Relaxed crystal structures

Sc2FeGa8 (P4/mmm), relaxed in r2SCAN:
{"group": "P4/mmm", "cell": {"a": 4.093, "c": 10.766}, "sites": [["Sc", "2g", 0, 0, 0.3111], ["Fe", "1a", 0, 0, 0], ["Ga", "2e", 0, 0.5, 0.5], ["Ga", "2h", 0.5, 0.5, 0.3086], ["Ga", "4i", 0, 0.5, 0.1232]]}

ScFeRu2 (Fm-3m), relaxed in r2SCAN:
{"group": "Fm-3m", "cell": {"a": 6.151}, "sites": [["Fe", "4a", 0, 0, 0], ["Sc", "4b", 0.5, 0.5, 0.5], ["Ru", "8c", 0.25, 0.25, 0.25]]}

Ru2FeGa (Fm-3m), relaxed in r2SCAN:
{"group": "Fm-3m", "cell": {"a": 5.952}, "sites": [["Fe", "4a", 0, 0, 0], ["Ga", "4b", 0.5, 0.5, 0.5], ["Ru", "8c", 0.25, 0.25, 0.25]]}

Sc2FeGa (Fm-3m), relaxed in r2SCAN:
{"group": "Fm-3m", "cell": {"a": 6.608}, "sites": [["Fe", "4a", 0, 0, 0], ["Ga", "4b", 0.5, 0.5, 0.5], ["Sc", "8c", 0.25, 0.25, 0.25]]}

ScFePd2 (I4/mmm), relaxed in PBE:
{"group": "I4/mmm", "cell": {"a": 4.713, "c": 5.758}, "sites": [["Sc", "2a", 0, 0, 0], ["Fe", "2b", 0, 0, 0.5], ["Pd", "4d", 0, 0.5, 0.25]]}

Sc2FeRu (I4/mmm), relaxed in r2SCAN:
{"group": "I4/mmm", "cell": {"a": 4.675, "c": 6.175}, "sites": [["Sc", "4d", 0, 0.5, 0.25], ["Fe", "2a", 0, 0, 0], ["Ru", "2b", 0, 0, 0.5]]}

Ir2FeGa (Fm-3m), relaxed in PBE:
{"group": "Fm-3m", "cell": {"a": 6.065}, "sites": [["Fe", "4a", 0, 0, 0], ["Ga", "4b", 0.5, 0.5, 0.5], ["Ir", "8c", 0.25, 0.25, 0.25]]}

Sc2MnGa6 (Fm-3m), relaxed in PBE:
{"group": "Fm-3m", "cell": {"a": 8.556}, "sites": [["Mn", "4a", 0, 0, 0], ["Sc", "8c", 0.25, 0.25, 0.25], ["Ga", "24e", 0.2792, 0, 0]]}

Sc2MnGa6 (Fm-3m), relaxed in r2SCAN:
{"group": "Fm-3m", "cell": {"a": 8.505}, "sites": [["Mn", "4a", 0, 0, 0], ["Sc", "8c", 0.25, 0.25, 0.25], ["Ga", "24e", 0.2811, 0, 0]]}

Y2FeGa6 (Fm-3m), relaxed in PBE:
{"group": "Fm-3m", "cell": {"a": 8.707}, "sites": [["Fe", "4a", 0, 0, 0], ["Y", "8c", 0.25, 0.25, 0.25], ["Ga", "24e", 0.2788, 0, 0]]}

CaScFeGa6 (F-43m), relaxed in r2SCAN:
{"group": "F-43m", "cell": {"a": 8.596}, "sites": [["Fe", "4a", 0, 0, 0], ["Ca", "4c", 0.25, 0.25, 0.25], ["Sc", "4d", 0.75, 0.75, 0.75], ["Ga", "24f", 0.2804, 0, 0]]}

Lu2FeGa6 (Fm-3m), relaxed in PBE:
{"group": "Fm-3m", "cell": {"a": 8.623}, "sites": [["Fe", "4a", 0, 0, 0], ["Lu", "8c", 0.25, 0.25, 0.25], ["Ga", "24e", 0.2777, 0, 0]]}

La2FeGa6 (Fm-3m), relaxed in r2SCAN:
{"group": "Fm-3m", "cell": {"a": 8.968}, "sites": [["Fe", "4a", 0, 0, 0], ["La", "8c", 0.25, 0.25, 0.25], ["Ga", "24e", 0.2837, 0, 0]]}
